Relaxed crystal structures

Cd4AlPTe4 (F-43m), relaxed in r2SCAN+rVV10:
{"group": "F-43m", "cell": {"a": 11.705}, "sites": [["Cd", "16e", 0.3776, 0.3776, 0.3776], ["Al", "4a", 0, 0, 0], ["P", "4b", 0.5, 0.5, 0.5], ["Te", "16e", 0.1279, 0.1279, 0.1279]]}

Cd4AlPTe4 (I-4), relaxed in r2SCAN+rVV10:
{"group": "I-4", "cell": {"a": 9.981, "c": 6.335}, "sites": [["Al", "2a", 0, 0, 0], ["P", "2c", 0, 0.5, 0.25], ["Cd", "8g", 0.1847, 0.4084, 0.0321], ["Te", "8g", 0.1952, 0.9075, 0.2366]]}

Cd4AlPTe4 (Cm), relaxed in r2SCAN+rVV10:
{"group": "Cm", "cell": {"a": 14.871, "b": 4.325, "c": 11.033, "beta": 119.1}, "sites": [["Al", "2a", 0.012, 0, 0.019], ["P", "2a", 0.5831, 0, 0.1237], ["Cd", "2a", 0.5877, 0, 0.3561], ["Cd", "2a", 0.7725, 0, 0.1972], ["Cd", "2a", 0.3978, 0, 0.6054], ["Cd", "2a", 0.2082, 0, 0.7977], ["Te", "2a", 0.191, 0, 0.5358], ["Te", "2a", 0.3952, 0, 0.3512], ["Te", "2a", 0.0098, 0, 0.7763], ["Te", "2a", 0.8177, 0, 0.9668]]}

Cd4AlPTe4 (P3), relaxed in r2SCAN+rVV10:
{"group": "P3", "cell": {"a": 7.926, "c": 40.341}, "sites": [["P", "3d", 0.4743, -0.0019, 0], ["Te", "1a", 0, 0, 0.9916], ["Al", "1b", "1/3", "2/3", 0.0187], ["Al", "3d", 0.8026, 0.1533, 0.0188], ["P", "1b", "1/3", "2/3", 0.0792], ["P", "3d", 0.8083, 0.1245, 0.0775], ["Cd", "1c", "2/3", "1/3", 0.0914], ["Al", "3d", 0.1291, 0.3322, 0.0939], ["Te", "3d", 0.0126, 0.3386, 0.1589], ["Cd", "3d", 0.672, 0.007, 0.1845], ["Te", "3d", 0.6677, 0.0044, 0.2538], ["Cd", "1a", 0, 0, 0.2777], ["Cd", "1b", "1/3", "2/3", 0.2769], ["Cd", "1c", "2/3", "1/3", 0.2799], ["Te", "1a", 0, 0, 0.3473], ["Te", "1b", "1/3", "2/3", 0.3467], ["Te", "1c", "2/3", "1/3", 0.3489], ["Cd", "3d", 0.3312, -0.003, 0.3722], ["Te", "3d", 0.3328, -0.0009, 0.4417], ["Cd", "1a", 0, 0, 0.4662], ["Cd", "1b", "1/3", "2/3", 0.4665], ["Cd", "1c", "2/3", "1/3", 0.4659], ["Te", "1a", 0, 0, 0.5356], ["Te", "1b", "1/3", "2/3", 0.5359], ["Te", "1c", "2/3", "1/3", 0.5354], ["Cd", "3d", 0.667, 0.0006, 0.5601], ["Te", "3d", 0.6677, 0.0002, 0.6295], ["Cd", "3d", 0.3346, -0.0001, 0.654], ["Te", "3d", 0.3356, -0.0001, 0.7234], ["Cd", "1a", 0, 0, 0.7462], ["Cd", "1b", "1/3", "2/3", 0.7487], ["Cd", "1c", "2/3", "1/3", 0.7486], ["Te", "1a", 0, 0, 0.8155], ["Te", "1b", "1/3", "2/3", 0.8182], ["Te", "1c", "2/3", "1/3", 0.8181], ["Cd", "3d", 0.6712, 0.0001, 0.8417], ["Te", "3d", 0.6849, 0.0006, 0.9111], ["Cd", "3d", 0.3568, -0.0013, 0.9376]]}

Cd4AlPTe4 (P21), relaxed in r2SCAN+rVV10:
{"group": "P2_1", "cell": {"a": 6.616, "b": 6.426, "c": 59.446, "beta": 90.14}, "sites": [["Al", "2a", 0.0911, -0.0296, 0.0144], ["P", "2a", 0.0764, 0.3423, 0.018], ["Al", "2a", 0.4154, 0.4659, 0.0174], ["P", "2a", 0.426, 0.841, 0.0162], ["Al", "2a", 0.6109, 0, 0.0454], ["P", "2a", 0.5529, 0.3515, 0.0513], ["Al", "2a", 0.8806, 0.4778, 0.0481], ["P", "2a", 0.9297, 0.8438, 0.0468], ["Cd", "2a", 0.1598, 0.0118, 0.0752], ["Te", "2a", 0.5214, 0.8374, 0.0891], ["Te", "2a", 1.0048, 0.3845, 0.0906], ["Cd", "2a", 0.2457, 0.6362, 0.1191], ["Cd", "2a", 0.7057, 0.1545, 0.1138], ["Te", "2a", -0.0179, 0.9037, 0.1423], ["Te", "2a", 0.4933, 0.3864, 0.1457], ["Cd", "2a", 0.2353, 0.1293, 0.1716], ["Cd", "2a", 0.7553, 0.6462, 0.171], ["Te", "2a", 0.4945, 0.8856, 0.1986], ["Te", "2a", -0.0053, 0.3896, 0.1989], ["Cd", "2a", 0.2467, 0.6372, 0.2263], ["Cd", "2a", 0.741, 0.1406, 0.2259], ["Te", "2a", -0.0057, 0.8899, 0.2532], ["Te", "2a", 0.4952, 0.3881, 0.2538], ["Cd", "2a", 0.2439, 0.1373, 0.2809], ["Cd", "2a", 0.7473, 0.6402, 0.2808], ["Te", "2a", 0.4961, 0.8884, 0.3082], ["Te", "2a", -0.0039, 0.389, 0.3083], ["Cd", "2a", 0.2472, 0.6384, 0.3357], ["Cd", "2a", 0.7461, 0.139, 0.3356], ["Te", "2a", -0.0029, 0.8888, 0.363], ["Te", "2a", 0.4973, 0.3885, 0.3631], ["Cd", "2a", 0.2475, 0.1384, 0.3904], ["Cd", "2a", 0.7481, 0.6389, 0.3904], ["Te", "2a", 0.4983, 0.8886, 0.4178], ["Te", "2a", -0.0017, 0.3887, 0.4178], ["Cd", "2a", 0.249, 0.6386, 0.4452], ["Cd", "2a", 0.7488, 0.1387, 0.4452], ["Te", "2a", -0.0006, 0.8886, 0.4726], ["Te", "2a", 0.4995, 0.3886, 0.4726], ["Cd", "2a", 0.2499, 0.1386, 0.5]]}

Cd4AlPTe4 (P21), relaxed in r2SCAN+rVV10:
{"group": "P2_1", "cell": {"a": 6.694, "b": 6.502, "c": 57.525, "beta": 89.99}, "sites": [["Al", "2a", 0.0902, -0.0087, 0.0159], ["P", "2a", 0.0791, 0.3606, 0.0174], ["Al", "2a", 0.4093, 0.4921, 0.0166], ["P", "2a", 0.4207, 0.8617, 0.0167], ["Al", "2a", 0.6031, 0, 0.0483], ["P", "2a", 0.5726, 0.362, 0.0496], ["Al", "2a", 0.8969, 0.4955, 0.0492], ["P", "2a", 0.9245, 0.8584, 0.0484], ["Cd", "2a", 0.0867, 0.986, 0.0852], ["Te", "2a", 0.4921, 0.9011, 0.0908], ["Te", "2a", 1.0068, 0.4099, 0.0922], ["Cd", "2a", 0.427, 0.4693, 0.0886], ["Cd", "2a", 0.7424, 0.1402, 0.1231], ["Te", "2a", 0.0297, 0.8679, 0.1374], ["Te", "2a", 0.4778, 0.4258, 0.1392], ["Cd", "2a", 0.239, 0.148, 0.1656], ["Cd", "2a", 0.7537, 0.6569, 0.1662], ["Te", "2a", 0.5016, 0.9087, 0.1937], ["Te", "2a", -0.0021, 0.4017, 0.1942], ["Cd", "2a", 0.253, 0.6541, 0.2212], ["Cd", "2a", 0.7488, 0.1541, 0.2223], ["Te", "2a", 0.0019, 0.902, 0.2494], ["Te", "2a", 0.4988, 0.4056, 0.2497], ["Cd", "2a", 0.2491, 0.1535, 0.2774], ["Cd", "2a", 0.751, 0.6544, 0.2774], ["Te", "2a", 0.5004, 0.9045, 0.3052], ["Te", "2a", -0.0001, 0.4036, 0.3053], ["Cd", "2a", 0.2505, 0.654, 0.333], ["Cd", "2a", 0.7498, 0.154, 0.3331], ["Te", "2a", 0.0003, 0.9038, 0.3608], ["Te", "2a", 0.4999, 0.4043, 0.3609], ["Cd", "2a", 0.2499, 0.1539, 0.3887], ["Cd", "2a", 0.7503, 0.6541, 0.3887], ["Te", "2a", 0.5001, 0.9041, 0.4165], ["Te", "2a", 0, 0.404, 0.4165], ["Cd", "2a", 0.2501, 0.654, 0.4443], ["Cd", "2a", 0.75, 0.154, 0.4444], ["Te", "2a", 0.0001, 0.904, 0.4722], ["Te", "2a", 0.5, 0.4041, 0.4722], ["Cd", "2a", 0.2499, 0.154, 0.5]]}

Cd4AlPTe4 (P21), relaxed in r2SCAN+rVV10:
{"group": "P2_1", "cell": {"a": 6.795, "b": 6.563, "c": 56.599, "beta": 90.36}, "sites": [["P", "2a", 0.102, -0.004, 0.0165], ["Al", "2a", 0.0744, 0.3634, 0.0169], ["P", "2a", 0.4009, 0.496, 0.0174], ["Al", "2a", 0.4276, 0.8638, 0.0162], ["P", "2a", 0.6128, 0.0047, 0.0476], ["Al", "2a", 0.5835, 0.3617, 0.0493], ["P", "2a", 0.8985, 0.5, 0.0492], ["Al", "2a", 0.9263, 0.8577, 0.0484], ["Te", "2a", 0.1167, 0.9415, 0.0886], ["Cd", "2a", 0.5304, 0.913, 0.0893], ["Cd", "2a", 1.0023, 0.351, 0.0881], ["Te", "2a", 0.4074, 0.4968, 0.09], ["Te", "2a", 0.7302, 0.1633, 0.1217], ["Cd", "2a", -0.0035, 0.882, 0.138], ["Cd", "2a", 0.4536, 0.4183, 0.1404], ["Te", "2a", 0.2267, 0.1472, 0.1673], ["Te", "2a", 0.7342, 0.6522, 0.1666], ["Cd", "2a", 0.4984, 0.9154, 0.1945], ["Cd", "2a", -0.0283, 0.392, 0.195], ["Te", "2a", 0.2376, 0.6526, 0.2205], ["Te", "2a", 0.7357, 0.1525, 0.2244], ["Cd", "2a", -0.0039, 0.8936, 0.25], ["Cd", "2a", 0.4789, 0.4104, 0.2502], ["Te", "2a", 0.2386, 0.1518, 0.2779], ["Te", "2a", 0.7394, 0.6522, 0.2778], ["Cd", "2a", 0.4928, 0.9041, 0.3056], ["Cd", "2a", -0.012, 0.3997, 0.3057], ["Te", "2a", 0.2421, 0.6517, 0.3331], ["Te", "2a", 0.7418, 0.1517, 0.3338], ["Cd", "2a", -0.0052, 0.9, 0.3612], ["Cd", "2a", 0.4917, 0.4031, 0.3612], ["Te", "2a", 0.2446, 0.1515, 0.389], ["Te", "2a", 0.7447, 0.6515, 0.3889], ["Cd", "2a", 0.4964, 0.9017, 0.4167], ["Cd", "2a", -0.0045, 0.4008, 0.4167], ["Te", "2a", 0.2474, 0.6513, 0.4444], ["Te", "2a", 0.7473, 0.1513, 0.4446], ["Cd", "2a", -0.001, 0.9008, 0.4722], ["Cd", "2a", 0.4983, 0.4015, 0.4722], ["Te", "2a", 0.25, 0.1512, 0.5]]}

Cd4AlPTe4 (P-421m), relaxed in r2SCAN+rVV10:
{"group": "P-42_1m", "cell": {"a": 6.64, "c": 57.333}, "sites": [["Al", "4e", 0.1715, 0.3285, 0.0168], ["P", "4e", 0.1864, 0.6864, 0.0171], ["Al", "4e", 0.3367, 0.8367, 0.0497], ["P", "4e", 0.3095, 0.1905, 0.0504], ["Te", "4e", 0.2384, 0.7384, 0.0926], ["Cd", "4e", 0.1914, 0.3086, 0.0898], ["Cd", "2c", 0.5, 0, 0.1224], ["Te", "4e", 0.2291, 0.2709, 0.1407], ["Cd", "4d", 0, 0, 0.168], ["Te", "4e", 0.2516, 0.7516, 0.1958], ["Cd", "2c", 0, 0.5, 0.2231], ["Cd", "2c", 0.5, 0, 0.2238], ["Te", "4e", 0.249, 0.251, 0.2511], ["Cd", "4d", 0, 0, 0.2788], ["Te", "4e", 0.2502, 0.7502, 0.3064], ["Cd", "2c", 0, 0.5, 0.334], ["Cd", "2c", 0.5, 0, 0.3341], ["Te", "4e", 0.2499, 0.2501, 0.3617], ["Cd", "4d", 0, 0, 0.3894], ["Te", "4e", 0.25, 0.75, 0.417], ["Cd", "2c", 0, 0.5, 0.4447], ["Cd", "2c", 0.5, 0, 0.4447], ["Te", "4e", 0.25, 0.25, 0.4723], ["Cd", "2b", 0, 0, 0.5]]}

Cd4AlPTe4 (P21), relaxed in r2SCAN+rVV10:
{"group": "P2_1", "cell": {"a": 9.952, "b": 6.239, "c": 10.005, "beta": 90.38}, "sites": [["Al", "2a", 0.8808, 0, 0.9596], ["P", "2a", 0.0389, 0.2524, 0.8793], ["Cd", "2a", 0.0365, 0.9675, 0.3227], ["Cd", "2a", 0.2219, 0.0326, 0.771], ["Cd", "2a", 0.4369, -0.0001, 0.1461], ["Cd", "2a", 0.6553, 0.013, 0.5444], ["Te", "2a", 0.2338, 0.2752, 0.2381], ["Te", "2a", 0.444, 0.2454, 0.6562], ["Te", "2a", 0.6686, 0.2203, 0.0504], ["Te", "2a", 0.8602, 0.2673, 0.4452]]}

Cd4AlPTe4 (P21), relaxed in r2SCAN+rVV10:
{"group": "P2_1", "cell": {"a": 20.032, "b": 6.183, "c": 20.077, "beta": 90.1}, "sites": [["Al", "2a", -0.0647, 0, -0.0208], ["Al", "2a", 0.1017, -0.0142, -0.1072], ["Al", "2a", 0.0202, 0.015, 0.1466], ["Al", "2a", 0.1919, -0.0009, 0.0619], ["P", "2a", 0.021, 0.2504, -0.0656], ["P", "2a", 0.108, 0.2402, 0.1019], ["P", "2a", -0.1472, 0.2597, 0.02], ["P", "2a", -0.0613, 0.2514, 0.1916], ["Cd", "2a", -0.1548, -0.0352, -0.1967], ["Cd", "2a", 0.3114, -0.0022, -0.2183], ["Cd", "2a", -0.1476, 0.0279, 0.2534], ["Cd", "2a", 0.3148, 0.0015, 0.2625], ["Cd", "2a", 0.4134, -0.0005, -0.025], ["Cd", "2a", -0.0682, -0.0085, 0.473], ["Cd", "2a", 0.4234, -0.0003, 0.4711], ["Cd", "2a", -0.3628, 0.0005, -0.116], ["Cd", "2a", 0.1196, 0.0006, 0.3641], ["Cd", "2a", -0.3646, 0.001, 0.3719], ["Cd", "2a", -0.4716, -0.0019, 0.1695], ["Cd", "2a", 0.0279, -0.0253, -0.2927], ["Cd", "2a", -0.4766, -0.0023, -0.3198], ["Cd", "2a", -0.2411, 0.0339, 0.0678], ["Cd", "2a", 0.2157, 0.0069, -0.4201], ["Cd", "2a", -0.2685, 0.0054, -0.419], ["Te", "2a", 0.2003, 0.2171, -0.1621], ["Te", "2a", 0.216, 0.2761, 0.3096], ["Te", "2a", -0.2551, 0.2668, -0.1558], ["Te", "2a", -0.2583, 0.2338, 0.3172], ["Te", "2a", 0.0215, 0.2767, 0.4125], ["Te", "2a", -0.4745, 0.2337, -0.0703], ["Te", "2a", -0.4706, 0.2476, 0.4229], ["Te", "2a", 0.1151, 0.2563, -0.3629], ["Te", "2a", -0.3598, 0.2205, 0.1195], ["Te", "2a", -0.3716, 0.2553, -0.3654], ["Te", "2a", -0.1675, 0.2603, -0.4719], ["Te", "2a", 0.299, 0.228, 0.0221], ["Te", "2a", 0.3188, 0.2485, -0.4779], ["Te", "2a", -0.068, 0.2859, -0.2492], ["Te", "2a", 0.4222, 0.25, 0.216], ["Te", "2a", 0.4168, 0.242, -0.2699]]}

Cd4AlPTe4 (P21), relaxed in r2SCAN+rVV10:
{"group": "P2_1", "cell": {"a": 6.661, "b": 6.49, "c": 58.289, "beta": 90.17}, "sites": [["Al", "2a", 0.8431, -0.0186, 0.001], ["P", "2a", 0.8259, 0.3507, 0.0005], ["Al", "2a", 0.3539, -0.0085, 0.0308], ["P", "2a", 0.3243, 0.3544, 0.0313], ["Al", "2a", 0.6542, 0.4745, 0.0335], ["P", "2a", 0.6799, 0.8449, 0.0341], ["Al", "2a", 0.8379, 1, 0.0659], ["P", "2a", 0.7739, 0.3508, 0.0686], ["Te", "2a", 0.215, 0.8992, 0.0716], ["Cd", "2a", 0.1353, 0.4702, 0.067], ["Cd", "2a", 0.5206, 0.2351, 0.0986], ["Te", "2a", 0.7387, 0.8783, 0.1112], ["Te", "2a", 0.2003, 0.4344, 0.117], ["Cd", "2a", -0.0106, 0.1204, 0.1396], ["Cd", "2a", 0.49, 0.6504, 0.1426], ["Te", "2a", 0.2448, 0.9044, 0.1698], ["Te", "2a", 0.7475, 0.3906, 0.168], ["Cd", "2a", -0.0077, 0.6442, 0.1959], ["Cd", "2a", 0.4944, 0.1605, 0.197], ["Te", "2a", 0.7436, 0.8979, 0.2235], ["Te", "2a", 0.2415, 0.4025, 0.2246], ["Cd", "2a", -0.0072, 0.1457, 0.2515], ["Cd", "2a", 0.4952, 0.6529, 0.2518], ["Te", "2a", 0.2449, 0.9004, 0.2794], ["Te", "2a", 0.7449, 0.3989, 0.2791], ["Cd", "2a", -0.0046, 0.6483, 0.3068], ["Cd", "2a", 0.4957, 0.1512, 0.3069], ["Te", "2a", 0.7463, 0.8993, 0.3343], ["Te", "2a", 0.246, 0.4, 0.3345], ["Cd", "2a", -0.0034, 0.1489, 0.362], ["Cd", "2a", 0.4971, 0.6503, 0.362], ["Te", "2a", 0.2475, 0.8997, 0.3897], ["Te", "2a", 0.7475, 0.3995, 0.3896], ["Cd", "2a", -0.0019, 0.6493, 0.4172], ["Cd", "2a", 0.4981, 0.1499, 0.4172], ["Te", "2a", 0.7488, 0.8995, 0.4448], ["Te", "2a", 0.2487, 0.3996, 0.4448], ["Cd", "2a", -0.0007, 0.1494, 0.4724], ["Cd", "2a", 0.4994, 0.6498, 0.4724], ["Te", "2a", 0.25, 0.8995, 0.5]]}

Cd4AlPTe4 (P21), relaxed in r2SCAN+rVV10:
{"group": "P2_1", "cell": {"a": 9.999, "b": 6.226, "c": 19.956, "beta": 90.16}, "sites": [["Cd", "2a", 0.0399, 0, 0.1918], ["Cd", "2a", 0.1469, 0.503, 0.0282], ["Cd", "2a", 0.2198, 0.0391, 0.3955], ["Cd", "2a", 0.2545, 0.003, 0.8646], ["Cd", "2a", 0.3324, 0.4666, 0.6983], ["Cd", "2a", 0.3489, 0.4913, 0.2395], ["Cd", "2a", 0.417, 0.022, 0.5714], ["Cd", "2a", 0.4474, 0.9995, 0.0802], ["Al", "2a", 0.059, 0.0036, 0.6466], ["Al", "2a", 0.1255, 0.4844, 0.525], ["P", "2a", 0.0256, 0.2667, 0.438], ["P", "2a", 0.2188, 0.2509, 0.6076], ["Te", "2a", 0.054, 0.2637, 0.9185], ["Te", "2a", 0.1345, 0.7339, 0.2952], ["Te", "2a", 0.1521, 0.7777, 0.7512], ["Te", "2a", 0.2423, 0.2505, 0.1337], ["Te", "2a", 0.3346, 0.7075, 0.4768], ["Te", "2a", 0.3492, 0.756, 0.9723], ["Te", "2a", 0.4507, 0.2316, 0.3405], ["Te", "2a", 0.4526, 0.2633, 0.8108]]}
